Relaxed surfaces of Zn3N2 (Ia-3)

Miller indices refer to the conventional cell with roughly a = 9.7 Å. A slab's termination, or an adsorbate's site, needn't be the most stable one. Unless it was free, the lattice is the bulk crystal's, which may come from another functional.

A (111) slab with O added as an adsorbate (N48OZn72), relaxed in RPBE with the first 71 atoms held:
121
Lattice="14.0606 0 0 7.0303 12.1769 0 0 0 21.6385" pbc="T T F"
N 7.03 4.059 5.078
Zn 8.008 2.625 5.729
Zn 5.3 3.929 5.729
Zn 7.783 5.622 5.729
Zn 10.627 6.133 6.22
Zn 17.496 6.137 6.22
Zn 14.059 12.084 6.22
Zn 15.821 3.845 6.256
Zn 14.044 6.202 6.3
Zn 9.48 8.73 6.256
Zn 12.41 9.09 6.3
Zn 15.728 9.061 6.3
Zn 16.88 11.779 6.256
Zn 3.546 1.657 6.438
Zn 13.926 1.907 6.363
Zn 10.853 2.242 6.438
Zn 6.692 8.278 6.438
Zn 19.507 11.107 6.363
Zn 8.749 11.34 6.363
N 8.729 1.089 6.541
N 3.609 4.073 6.541
N 8.753 7.015 6.541
N 12.298 7.113 6.54
N 15.812 7.094 6.54
N 14.071 10.147 6.54
N 12.24 0.911 6.566
N 5.367 1.015 6.609
N 1.699 1.121 6.566
N 10.498 4.141 6.609
N 5.225 7.022 6.609
N 7.151 10.145 6.566
N 14.009 4.063 6.691
N 17.598 10.101 6.691
N 10.575 10.19 6.691
Zn 12.224 4.452 7.634
Zn 18.154 8.36 7.634
Zn 11.804 11.541 7.634
Zn 6.024 1.886 8.172
Zn 9.415 4.274 8.172
Zn 5.652 6.017 8.172
Zn 12.349 0.927 8.645
Zn 1.658 1.018 8.645
Zn 15.667 6.976 8.585
Zn 12.268 7.298 8.585
Zn 14.246 10.08 8.585
Zn 7.083 10.232 8.645
Zn 8.958 1.021 8.795
Zn 3.435 3.909 8.795
Zn 14.529 3.921 8.795
Zn 8.698 7.247 8.795
Zn 10.192 9.811 8.795
Zn 17.461 10.622 8.795
N 13.981 2.049 9.42
N 19.356 11.083 9.42
N 8.845 11.221 9.42
N 3.515 2.029 9.569
N 10.545 2.029 9.569
N 12.441 5.029 9.571
N 15.926 5.171 9.567
N 10.576 7.976 9.567
N 7.03 8.118 9.569
N 14.061 8.118 9.569
N 17.545 8.26 9.571
N 12.196 11.064 9.571
N 15.68 11.206 9.567
N 7.11 2.01 9.718
N 5.216 5.015 9.718
N 8.765 5.153 9.718
Zn 5.372 3.04 10.493
Zn 8.741 3.132 10.493
Zn 6.977 6.004 10.493
Zn 6.569 0.131 10.334
Zn 12.137 3.041 10.328
Zn 10.655 5.629 10.333
Zn 3.585 0.148 10.361
Zn 3.938 6.458 10.4
Zn 5.364 8.965 10.398
Zn 15.861 8.953 10.548
Zn 12.498 9.274 10.547
Zn 13.863 6.161 10.564
Zn 8.382 10.174 10.948
Zn 15.055 2.149 10.974
Zn 18.722 11.917 10.988
Zn 16.297 4.677 11.474
Zn 10.107 7.943 11.51
Zn 15.912 11.766 11.518
N 17.278 6.189 12.341
N 14.084 12.175 12.433
N 15.701 3.027 12.54
N 10.526 6.148 12.457
N 8.904 9.238 12.537
N 17.628 12.092 12.532
N 3.416 0.008 12.568
Zn 10.342 1.852 12.642
N 5.379 2.801 12.597
N 12.372 2.964 12.594
N 8.887 3.14 12.561
N 6.977 6.082 12.603
N 13.991 6.102 12.622
N 12.29 9.158 12.59
N 15.749 9.209 12.581
N 19.304 9.229 12.575
Zn 3.475 2.533 12.731
Zn 7.315 2.028 12.774
Zn 8.732 5.109 12.757
Zn 15.599 7.259 12.826
Zn 7.67 7.843 12.787
Zn 14.022 10.121 12.843
Zn 5.243 0.441 12.861
Zn 14.1 4.172 12.944
Zn 11.385 4.537 12.874
Zn 12.397 7.22 12.884
Zn 17.481 10.046 12.908
Zn 10.672 10.198 12.914
Zn 5.674 4.662 13.016
Zn 5.026 7.45 13.168
Zn 1.721 0.158 13.364
Zn 13.094 1.424 13.41
Zn 6.28 10.598 13.351
O 4.071 5.854 13.6
N 7.034 12.153 14.034

A (111) slab with O added as an adsorbate (N48OZn72), relaxed in RPBE with the first 71 atoms held:
121
Lattice="14.0606 0 0 7.0303 12.1769 0 0 0 21.6385" pbc="T T F"
N 7.03 4.059 5.078
Zn 8.008 2.625 5.729
Zn 5.3 3.929 5.729
Zn 7.783 5.622 5.729
Zn 10.627 6.133 6.22
Zn 17.496 6.137 6.22
Zn 14.059 12.084 6.22
Zn 15.821 3.845 6.256
Zn 14.044 6.202 6.3
Zn 9.48 8.73 6.256
Zn 12.41 9.09 6.3
Zn 15.728 9.061 6.3
Zn 16.88 11.779 6.256
Zn 3.546 1.657 6.438
Zn 13.926 1.907 6.363
Zn 10.853 2.242 6.438
Zn 6.692 8.278 6.438
Zn 19.507 11.107 6.363
Zn 8.749 11.34 6.363
N 8.729 1.089 6.541
N 3.609 4.073 6.541
N 8.753 7.015 6.541
N 12.298 7.113 6.54
N 15.812 7.094 6.54
N 14.071 10.147 6.54
N 12.24 0.911 6.566
N 5.367 1.015 6.609
N 1.699 1.121 6.566
N 10.498 4.141 6.609
N 5.225 7.022 6.609
N 7.151 10.145 6.566
N 14.009 4.063 6.691
N 17.598 10.101 6.691
N 10.575 10.19 6.691
Zn 12.224 4.452 7.634
Zn 18.154 8.36 7.634
Zn 11.804 11.541 7.634
Zn 6.024 1.886 8.172
Zn 9.415 4.274 8.172
Zn 5.652 6.017 8.172
Zn 12.349 0.927 8.645
Zn 1.658 1.018 8.645
Zn 15.667 6.976 8.585
Zn 12.268 7.298 8.585
Zn 14.246 10.08 8.585
Zn 7.083 10.232 8.645
Zn 8.958 1.021 8.795
Zn 3.435 3.909 8.795
Zn 14.529 3.921 8.795
Zn 8.698 7.247 8.795
Zn 10.192 9.811 8.795
Zn 17.461 10.622 8.795
N 13.981 2.049 9.42
N 19.356 11.083 9.42
N 8.845 11.221 9.42
N 3.515 2.029 9.569
N 10.545 2.029 9.569
N 12.441 5.029 9.571
N 15.926 5.171 9.567
N 10.576 7.976 9.567
N 7.03 8.118 9.569
N 14.061 8.118 9.569
N 17.545 8.26 9.571
N 12.196 11.064 9.571
N 15.68 11.206 9.567
N 7.11 2.01 9.718
N 5.216 5.015 9.718
N 8.765 5.153 9.718
Zn 5.372 3.04 10.493
Zn 8.741 3.132 10.493
Zn 6.977 6.004 10.493
Zn 3.549 0.123 10.342
Zn 6.598 0.11 10.35
Zn 3.833 6.409 10.337
Zn 12.035 3.145 10.39
Zn 5.311 8.962 10.395
Zn 10.471 6.049 10.538
Zn 12.294 9.208 10.525
Zn 13.748 6.225 10.649
Zn 15.836 8.861 10.575
Zn 8.462 9.544 10.752
Zn 14.885 2.223 11.065
Zn 19.342 11.665 11.303
Zn 16.02 11.657 11.44
Zn 16.301 4.656 11.487
N 3.412 0.215 12.406
N 3.518 6.068 12.404
N 14.061 12.065 12.381
N 5.269 2.895 12.537
N 15.674 3.12 12.549
N 19.314 9.162 12.489
N 12.389 9.433 12.519
N 17.68 11.956 12.503
N 8.706 2.873 12.604
N 12.362 3.134 12.571
N 9.839 5.75 12.595
N 6.728 6.043 12.58
N 15.901 9.056 12.605
Zn 8.635 12.078 12.646
Zn 3.422 2.198 12.663
N 14.091 6.227 12.659
Zn 8.136 7.377 12.733
N 8.699 9.211 12.735
Zn 12.118 11.523 12.657
Zn 6.9 1.835 12.761
Zn 10.703 4.017 12.816
Zn 4.958 4.742 12.8
Zn 5.079 7.298 12.764
N 20.83 11.984 12.795
Zn 9.896 1.434 12.886
Zn 13.977 4.273 12.949
Zn 8.025 4.65 12.915
Zn 15.902 7.083 12.853
Zn 17.603 9.985 12.935
Zn 14.299 10.09 12.851
Zn 12.883 1.404 13.098
Zn 6.869 10.022 13.123
Zn 10.572 9.241 13.294
Zn 12.97 7.661 13.35
Zn 10.62 6.576 14.041
O 11.51 7.945 14.784

A (111) slab with O added as an adsorbate (N48OZn72), relaxed in r2SCAN with the first 68 atoms held:
121
Lattice="13.7409 0 0 6.8705 11.9 0 0 0 21.4797" pbc="T T F"
Zn 8.545 2.949 5.912
Zn 5.152 3.025 5.912
Zn 6.915 5.926 5.912
Zn 17.022 5.853 6.195
Zn 10.299 6.132 6.195
Zn 13.902 11.815 6.195
Zn 15.53 3.292 6.338
Zn 13.857 6.012 6.319
Zn 8.827 8.704 6.338
Zn 12.019 8.794 6.319
Zn 15.347 8.994 6.319
Zn 16.866 11.803 6.338
N 6.87 3.967 6.361
N 12.058 6.844 6.542
N 15.526 7.021 6.542
N 13.639 9.936 6.542
N 5.319 1.124 6.597
N 8.518 1.107 6.612
Zn 13.418 1.86 6.587
N 3.57 3.97 6.612
N 10.108 4.045 6.597
N 5.184 6.731 6.597
N 8.523 6.823 6.612
Zn 19.162 10.691 6.587
Zn 8.643 11.249 6.587
N 13.742 3.958 6.73
N 10.297 9.92 6.73
N 17.184 9.922 6.73
N 11.827 0.789 6.806
N 1.64 1.263 6.806
N 7.144 9.848 6.806
Zn 3.559 1.593 7.435
Zn 10.582 2.286 7.435
Zn 11.919 4.519 7.363
Zn 6.47 8.021 7.435
Zn 17.609 8.063 7.363
Zn 11.695 11.218 7.363
Zn 6.684 2.078 7.691
Zn 8.599 4.75 7.691
Zn 5.328 5.072 7.691
Zn 15.331 6.858 8.553
Zn 12.014 7.094 8.553
Zn 13.877 9.848 8.553
Zn 14.116 3.855 8.762
Zn 10.021 9.648 8.762
Zn 17.086 10.297 8.762
Zn 12.095 0.693 8.879
Zn 8.767 0.798 8.868
Zn 1.423 1.079 8.879
Zn 3.178 3.908 8.868
Zn 8.666 7.194 8.868
Zn 7.094 10.128 8.879
N 13.506 2.033 9.437
N 12.117 5.025 9.364
N 17.072 7.982 9.364
N 18.968 10.68 9.437
N 12.034 10.794 9.364
N 8.749 11.087 9.437
N 7.105 1.934 9.542
N 3.435 1.983 9.49
N 10.306 1.983 9.49
N 4.992 4.78 9.542
N 8.514 5.187 9.542
N 6.87 7.933 9.49
N 13.741 7.933 9.49
N 15.448 5.073 9.616
N 10.41 7.885 9.616
N 15.364 10.842 9.616
Zn 3.677 0.052 10.093
Zn 5.451 2.89 10.104
Zn 11.858 3.158 10.097
Zn 8.513 3.276 10.103
Zn 6.648 5.733 10.103
Zn 5.077 8.689 10.092
Zn 6.491 0.114 10.22
Zn 10.397 5.565 10.22
Zn 3.723 6.221 10.22
Zn 13.607 6.015 10.426
Zn 15.469 8.777 10.426
Zn 12.147 9.008 10.425
Zn 13.945 1.886 11.293
Zn 8.404 10.781 11.294
Zn 18.872 11.126 11.296
Zn 10.036 1.674 11.528
Zn 3.302 2.368 11.529
Zn 7.274 7.854 11.527
Zn 15.784 4.657 11.631
Zn 9.884 7.802 11.632
Zn 15.554 11.339 11.632
N 20.609 11.899 12.014
N 5.224 2.706 12.171
N 8.784 3.171 12.171
N 6.601 6.022 12.171
N 6.853 0.008 12.25
N 10.307 5.931 12.25
N 3.451 5.96 12.25
Zn 7.188 2.104 12.39
N 15.299 2.85 12.416
Zn 5.097 4.622 12.39
Zn 8.324 5.174 12.389
N 13.85 5.924 12.436
N 11.944 8.842 12.435
N 15.424 9.033 12.436
N 8.56 9.125 12.415
N 17.361 11.824 12.416
N 3.274 0.005 12.452
N 12.099 2.834 12.452
N 5.233 9.063 12.458
Zn 5.066 0.678 12.659
Zn 10.618 4.047 12.659
Zn 12.141 6.864 12.659
Zn 15.465 7.081 12.659
Zn 4.926 7.174 12.658
Zn 13.614 9.852 12.659
Zn 13.578 4.045 12.809
Zn 17.186 9.737 12.814
Zn 10.455 10.019 12.809
Zn 1.792 1.031 13.209
Zn 11.952 1.035 13.202
Zn 6.867 9.831 13.205
O 0.002 0.001 13.607

A (111) slab with O added as an adsorbate (N48OZn72, net moment 1.1 μB), relaxed in r2SCAN with the first 68 atoms held:
121
Lattice="13.7409 0 0 6.8705 11.9 0 0 0 21.4797" pbc="T T F"
Zn 8.545 2.949 5.912
Zn 5.152 3.025 5.912
Zn 6.915 5.926 5.912
Zn 17.022 5.853 6.195
Zn 10.299 6.132 6.195
Zn 13.902 11.815 6.195
Zn 15.53 3.292 6.338
Zn 13.857 6.012 6.319
Zn 8.827 8.704 6.338
Zn 12.019 8.794 6.319
Zn 15.347 8.994 6.319
Zn 16.866 11.803 6.338
N 6.87 3.967 6.361
N 12.058 6.844 6.542
N 15.526 7.021 6.542
N 13.639 9.936 6.542
N 5.319 1.124 6.597
N 8.518 1.107 6.612
Zn 13.418 1.86 6.587
N 3.57 3.97 6.612
N 10.108 4.045 6.597
N 5.184 6.731 6.597
N 8.523 6.823 6.612
Zn 19.162 10.691 6.587
Zn 8.643 11.249 6.587
N 13.742 3.958 6.73
N 10.297 9.92 6.73
N 17.184 9.922 6.73
N 11.827 0.789 6.806
N 1.64 1.263 6.806
N 7.144 9.848 6.806
Zn 3.559 1.593 7.435
Zn 10.582 2.286 7.435
Zn 11.919 4.519 7.363
Zn 6.47 8.021 7.435
Zn 17.609 8.063 7.363
Zn 11.695 11.218 7.363
Zn 6.684 2.078 7.691
Zn 8.599 4.75 7.691
Zn 5.328 5.072 7.691
Zn 15.331 6.858 8.553
Zn 12.014 7.094 8.553
Zn 13.877 9.848 8.553
Zn 14.116 3.855 8.762
Zn 10.021 9.648 8.762
Zn 17.086 10.297 8.762
Zn 12.095 0.693 8.879
Zn 8.767 0.798 8.868
Zn 1.423 1.079 8.879
Zn 3.178 3.908 8.868
Zn 8.666 7.194 8.868
Zn 7.094 10.128 8.879
N 13.506 2.033 9.437
N 12.117 5.025 9.364
N 17.072 7.982 9.364
N 18.968 10.68 9.437
N 12.034 10.794 9.364
N 8.749 11.087 9.437
N 7.105 1.934 9.542
N 3.435 1.983 9.49
N 10.306 1.983 9.49
N 4.992 4.78 9.542
N 8.514 5.187 9.542
N 6.87 7.933 9.49
N 13.741 7.933 9.49
N 15.448 5.073 9.616
N 10.41 7.885 9.616
N 15.364 10.842 9.616
Zn 3.67 0.056 10.12
Zn 5.409 2.867 10.117
Zn 11.857 3.151 10.12
Zn 8.554 3.251 10.117
Zn 6.649 5.783 10.117
Zn 5.084 8.693 10.12
Zn 6.502 0.108 10.225
Zn 10.397 5.578 10.225
Zn 3.712 6.215 10.225
Zn 13.608 6.01 10.436
Zn 15.473 8.78 10.436
Zn 12.142 9.01 10.436
Zn 14.012 1.886 11.264
Zn 8.366 10.723 11.264
Zn 18.843 11.192 11.264
Zn 15.804 4.591 11.637
Zn 9.814 7.818 11.637
Zn 15.604 11.392 11.637
Zn 10.157 1.721 11.695
Zn 3.283 2.242 11.695
Zn 7.171 7.936 11.695
N -0.001 0.001 11.803
N 6.881 0.006 12.246
N 5.229 2.697 12.18
N 8.791 3.181 12.18
N 3.435 5.938 12.246
N 6.591 6.023 12.18
N 10.295 5.956 12.245
N 3.256 0.085 12.437
Zn 7.189 2.117 12.385
N 12.04 2.778 12.437
Zn 5.11 4.616 12.385
Zn 8.313 5.167 12.385
N 13.801 5.912 12.439
N 11.959 8.892 12.439
N 5.315 9.039 12.438
N 15.462 8.997 12.439
N 15.269 2.826 12.451
N 8.554 9.164 12.45
N 17.4 11.81 12.45
Zn 5.096 0.632 12.692
Zn 10.647 4.099 12.692
Zn 12.124 6.914 12.655
Zn 15.432 7.043 12.655
Zn 4.868 7.171 12.692
Zn 13.666 9.843 12.655
Zn 13.553 4.008 12.778
Zn 17.234 9.733 12.779
Zn 10.435 10.059 12.778
Zn 1.547 0.828 13.283
Zn 12.251 0.926 13.283
Zn 6.813 10.146 13.283
O 0 0 14.227

A (111) slab with O added as an adsorbate (N48OZn72), relaxed in r2SCAN with the first 68 atoms held:
121
Lattice="13.7409 0 0 6.8705 11.9 0 0 0 21.4797" pbc="T T F"
Zn 8.545 2.949 5.912
Zn 5.152 3.025 5.912
Zn 6.915 5.926 5.912
Zn 17.022 5.853 6.195
Zn 10.299 6.132 6.195
Zn 13.902 11.815 6.195
Zn 15.53 3.292 6.338
Zn 13.857 6.012 6.319
Zn 8.827 8.704 6.338
Zn 12.019 8.794 6.319
Zn 15.347 8.994 6.319
Zn 16.866 11.803 6.338
N 6.87 3.967 6.361
N 12.058 6.844 6.542
N 15.526 7.021 6.542
N 13.639 9.936 6.542
N 5.319 1.124 6.597
N 8.518 1.107 6.612
Zn 13.418 1.86 6.587
N 3.57 3.97 6.612
N 10.108 4.045 6.597
N 5.184 6.731 6.597
N 8.523 6.823 6.612
Zn 19.162 10.691 6.587
Zn 8.643 11.249 6.587
N 13.742 3.958 6.73
N 10.297 9.92 6.73
N 17.184 9.922 6.73
N 11.827 0.789 6.806
N 1.64 1.263 6.806
N 7.144 9.848 6.806
Zn 3.559 1.593 7.435
Zn 10.582 2.286 7.435
Zn 11.919 4.519 7.363
Zn 6.47 8.021 7.435
Zn 17.609 8.063 7.363
Zn 11.695 11.218 7.363
Zn 6.684 2.078 7.691
Zn 8.599 4.75 7.691
Zn 5.328 5.072 7.691
Zn 15.331 6.858 8.553
Zn 12.014 7.094 8.553
Zn 13.877 9.848 8.553
Zn 14.116 3.855 8.762
Zn 10.021 9.648 8.762
Zn 17.086 10.297 8.762
Zn 12.095 0.693 8.879
Zn 8.767 0.798 8.868
Zn 1.423 1.079 8.879
Zn 3.178 3.908 8.868
Zn 8.666 7.194 8.868
Zn 7.094 10.128 8.879
N 13.506 2.033 9.437
N 12.117 5.025 9.364
N 17.072 7.982 9.364
N 18.968 10.68 9.437
N 12.034 10.794 9.364
N 8.749 11.087 9.437
N 7.105 1.934 9.542
N 3.435 1.983 9.49
N 10.306 1.983 9.49
N 4.992 4.78 9.542
N 8.514 5.187 9.542
N 6.87 7.933 9.49
N 13.741 7.933 9.49
N 15.448 5.073 9.616
N 10.41 7.885 9.616
N 15.364 10.842 9.616
Zn 3.704 0.081 9.875
Zn 5.501 2.93 10.136
Zn 6.675 5.694 10.141
Zn 6.47 0.135 10.225
Zn 11.824 3.097 10.223
Zn 8.693 3.165 10.205
Zn 10.384 5.59 10.215
Zn 3.749 6.244 10.233
Zn 5.066 8.742 10.224
Zn 12.159 9.001 10.436
Zn 13.59 5.928 10.494
Zn 15.469 8.759 10.46
Zn 14.05 1.768 11.258
Zn 18.793 11.417 11.264
Zn 8.513 11.089 11.412
Zn 3.357 2.251 11.543
Zn 7.338 7.82 11.542
Zn 15.559 11.499 11.54
Zn 15.807 4.647 11.566
Zn 9.932 7.896 11.642
N 5.226 2.692 12.176
N 15.391 2.868 12.165
N 8.721 3.125 12.25
N 3.469 5.919 12.249
N 6.665 5.982 12.186
N 13.668 11.89 12.241
N 12.013 2.839 12.338
N 10.273 6.029 12.254
N 18.896 8.98 12.338
N 8.563 9.206 12.331
N 20.503 11.889 12.261
Zn 10.181 1.817 12.387
Zn 7.136 2.073 12.407
Zn 5.101 4.605 12.415
N 17.26 11.79 12.421
Zn 8.398 5.074 12.462
N 13.827 5.793 12.533
N 11.921 8.916 12.451
N 15.413 8.934 12.455
Zn 11.115 4.432 12.644
Zn 13.671 9.861 12.645
Zn 5.004 0.607 12.706
Zn 12.278 6.99 12.717
Zn 15.452 6.999 12.704
Zn 4.959 7.118 12.665
N 3.136 0.114 12.767
Zn 17.148 9.8 12.756
Zn 6.753 9.972 12.845
Zn 10.38 10.073 12.931
Zn 13.86 3.821 13.222
Zn 12.739 1.306 13.473
Zn 1.786 1.351 13.596
O 14.064 2.231 14.504

A (111) slab with O added as an adsorbate (N48OZn72), relaxed in r2SCAN with the first 68 atoms held:
121
Lattice="13.7409 0 0 6.8705 11.9 0 0 0 21.4797" pbc="T T F"
Zn 8.545 2.949 5.912
Zn 5.152 3.025 5.912
Zn 6.915 5.926 5.912
Zn 17.022 5.853 6.195
Zn 10.299 6.132 6.195
Zn 13.902 11.815 6.195
Zn 15.53 3.292 6.338
Zn 13.857 6.012 6.319
Zn 8.827 8.704 6.338
Zn 12.019 8.794 6.319
Zn 15.347 8.994 6.319
Zn 16.866 11.803 6.338
N 6.87 3.967 6.361
N 12.058 6.844 6.542
N 15.526 7.021 6.542
N 13.639 9.936 6.542
N 5.319 1.124 6.597
N 8.518 1.107 6.612
Zn 13.418 1.86 6.587
N 3.57 3.97 6.612
N 10.108 4.045 6.597
N 5.184 6.731 6.597
N 8.523 6.823 6.612
Zn 19.162 10.691 6.587
Zn 8.643 11.249 6.587
N 13.742 3.958 6.73
N 10.297 9.92 6.73
N 17.184 9.922 6.73
N 11.827 0.789 6.806
N 1.64 1.263 6.806
N 7.144 9.848 6.806
Zn 3.559 1.593 7.435
Zn 10.582 2.286 7.435
Zn 11.919 4.519 7.363
Zn 6.47 8.021 7.435
Zn 17.609 8.063 7.363
Zn 11.695 11.218 7.363
Zn 6.684 2.078 7.691
Zn 8.599 4.75 7.691
Zn 5.328 5.072 7.691
Zn 15.331 6.858 8.553
Zn 12.014 7.094 8.553
Zn 13.877 9.848 8.553
Zn 14.116 3.855 8.762
Zn 10.021 9.648 8.762
Zn 17.086 10.297 8.762
Zn 12.095 0.693 8.879
Zn 8.767 0.798 8.868
Zn 1.423 1.079 8.879
Zn 3.178 3.908 8.868
Zn 8.666 7.194 8.868
Zn 7.094 10.128 8.879
N 13.506 2.033 9.437
N 12.117 5.025 9.364
N 17.072 7.982 9.364
N 18.968 10.68 9.437
N 12.034 10.794 9.364
N 8.749 11.087 9.437
N 7.105 1.934 9.542
N 3.435 1.983 9.49
N 10.306 1.983 9.49
N 4.992 4.78 9.542
N 8.514 5.187 9.542
N 6.87 7.933 9.49
N 13.741 7.933 9.49
N 15.448 5.073 9.616
N 10.41 7.885 9.616
N 15.364 10.842 9.616
Zn 3.704 0.031 10.12
Zn 5.419 2.894 10.136
Zn 8.492 3.285 10.112
Zn 5.104 8.621 10.127
Zn 6.507 0.106 10.22
Zn 11.89 3.155 10.173
Zn 10.396 5.604 10.223
Zn 6.638 5.944 10.173
Zn 3.685 6.191 10.203
Zn 13.593 6.03 10.429
Zn 15.484 8.769 10.438
Zn 12.159 9.01 10.428
Zn 14.069 1.671 11.278
Zn 8.293 10.9 11.299
Zn 19.103 10.933 11.377
Zn 10.074 1.707 11.559
Zn 3.271 2.158 11.646
Zn 15.789 4.573 11.599
Zn 9.752 7.892 11.629
Zn 15.616 11.39 11.594
N 6.932 0.02 12.24
N 3.371 0.099 12.156
N 5.228 2.731 12.188
N 8.758 3.206 12.163
N 17.108 5.877 12.24
N 10.241 6.016 12.232
N 6.569 6.114 12.243
N 5.194 8.961 12.203
N 11.968 2.875 12.347
Zn 7.054 8.15 12.319
N 17.409 11.79 12.344
N 20.576 11.898 12.324
Zn 7.176 2.142 12.411
N 15.246 2.859 12.396
Zn 5.129 4.646 12.43
Zn 8.28 5.235 12.367
N 13.751 5.932 12.427
N 12.003 8.901 12.423
N 15.458 8.981 12.439
N 8.616 9.306 12.532
Zn 5.146 0.645 12.648
Zn 12.072 6.93 12.647
Zn 4.685 7.176 12.594
Zn 13.489 4.036 12.686
Zn 10.544 4.129 12.672
Zn 15.379 7.034 12.655
Zn 17.217 9.759 12.748
Zn 13.694 9.859 12.657
Zn 10.565 10.151 12.689
Zn 12.104 0.993 12.983
Zn 1.627 1.537 13.762
Zn 8.012 10.78 13.781
O 1.532 0.22 14.97

A (111) slab with O added as an adsorbate (N48OZn72), relaxed in r2SCAN with the first 68 atoms held:
121
Lattice="13.7409 0 0 6.8705 11.9 0 0 0 21.4797" pbc="T T F"
Zn 8.545 2.949 5.912
Zn 5.152 3.025 5.912
Zn 6.915 5.926 5.912
Zn 17.022 5.853 6.195
Zn 10.299 6.132 6.195
Zn 13.902 11.815 6.195
Zn 15.53 3.292 6.338
Zn 13.857 6.012 6.319
Zn 8.827 8.704 6.338
Zn 12.019 8.794 6.319
Zn 15.347 8.994 6.319
Zn 16.866 11.803 6.338
N 6.87 3.967 6.361
N 12.058 6.844 6.542
N 15.526 7.021 6.542
N 13.639 9.936 6.542
N 5.319 1.124 6.597
N 8.518 1.107 6.612
Zn 13.418 1.86 6.587
N 3.57 3.97 6.612
N 10.108 4.045 6.597
N 5.184 6.731 6.597
N 8.523 6.823 6.612
Zn 19.162 10.691 6.587
Zn 8.643 11.249 6.587
N 13.742 3.958 6.73
N 10.297 9.92 6.73
N 17.184 9.922 6.73
N 11.827 0.789 6.806
N 1.64 1.263 6.806
N 7.144 9.848 6.806
Zn 3.559 1.593 7.435
Zn 10.582 2.286 7.435
Zn 11.919 4.519 7.363
Zn 6.47 8.021 7.435
Zn 17.609 8.063 7.363
Zn 11.695 11.218 7.363
Zn 6.684 2.078 7.691
Zn 8.599 4.75 7.691
Zn 5.328 5.072 7.691
Zn 15.331 6.858 8.553
Zn 12.014 7.094 8.553
Zn 13.877 9.848 8.553
Zn 14.116 3.855 8.762
Zn 10.021 9.648 8.762
Zn 17.086 10.297 8.762
Zn 12.095 0.693 8.879
Zn 8.767 0.798 8.868
Zn 1.423 1.079 8.879
Zn 3.178 3.908 8.868
Zn 8.666 7.194 8.868
Zn 7.094 10.128 8.879
N 13.506 2.033 9.437
N 12.117 5.025 9.364
N 17.072 7.982 9.364
N 18.968 10.68 9.437
N 12.034 10.794 9.364
N 8.749 11.087 9.437
N 7.105 1.934 9.542
N 3.435 1.983 9.49
N 10.306 1.983 9.49
N 4.992 4.78 9.542
N 8.514 5.187 9.542
N 6.87 7.933 9.49
N 13.741 7.933 9.49
N 15.448 5.073 9.616
N 10.41 7.885 9.616
N 15.364 10.842 9.616
Zn 3.686 0.052 10.138
Zn 5.437 2.87 10.099
Zn 8.591 3.21 10.149
Zn 11.716 3.188 10.14
Zn 6.672 5.663 10.138
Zn 6.511 0.097 10.206
Zn 3.747 6.23 10.214
Zn 5.081 8.689 10.181
Zn 10.38 5.542 10.253
Zn 13.56 6.043 10.433
Zn 15.472 8.804 10.425
Zn 12.165 8.964 10.449
Zn 13.821 2.373 11.298
Zn 8.425 10.741 11.293
Zn 18.971 11.181 11.297
Zn 7.439 7.763 11.483
Zn 3.24 2.469 11.55
Zn 15.726 4.774 11.619
Zn 15.638 11.457 11.588
Zn 10.081 7.729 11.754
Zn 10.106 1.919 12.054
N 5.154 2.697 12.158
N 8.609 3.107 12.181
N 10.117 5.852 12.187
N 3.556 5.951 12.242
N 6.66 5.976 12.173
N 13.713 11.876 12.229
N 12.003 2.844 12.262
N 14.194 6.028 12.272
N 10.144 11.854 12.326
Zn 7.09 2.033 12.4
Zn 5.109 4.609 12.404
Zn 8.356 5.02 12.442
N 18.956 9.042 12.351
N 8.624 9.077 12.377
N 15.494 9.125 12.424
N 17.425 11.878 12.403
N 15.252 2.93 12.507
N 12.015 8.763 12.504
Zn 5.032 0.656 12.607
Zn 5.055 7.161 12.63
Zn 15.721 7.214 12.619
Zn 13.672 9.87 12.651
N 6.887 11.753 12.667
Zn 17.244 9.87 12.817
Zn 10.49 9.977 12.814
Zn 1.634 0.938 12.925
Zn 12.245 1.037 13.047
Zn 11.224 4.515 12.987
Zn 12.596 6.936 13.137
Zn 6.869 9.816 13.081
Zn 13.867 4.309 13.339
O 12.475 5.295 14.24
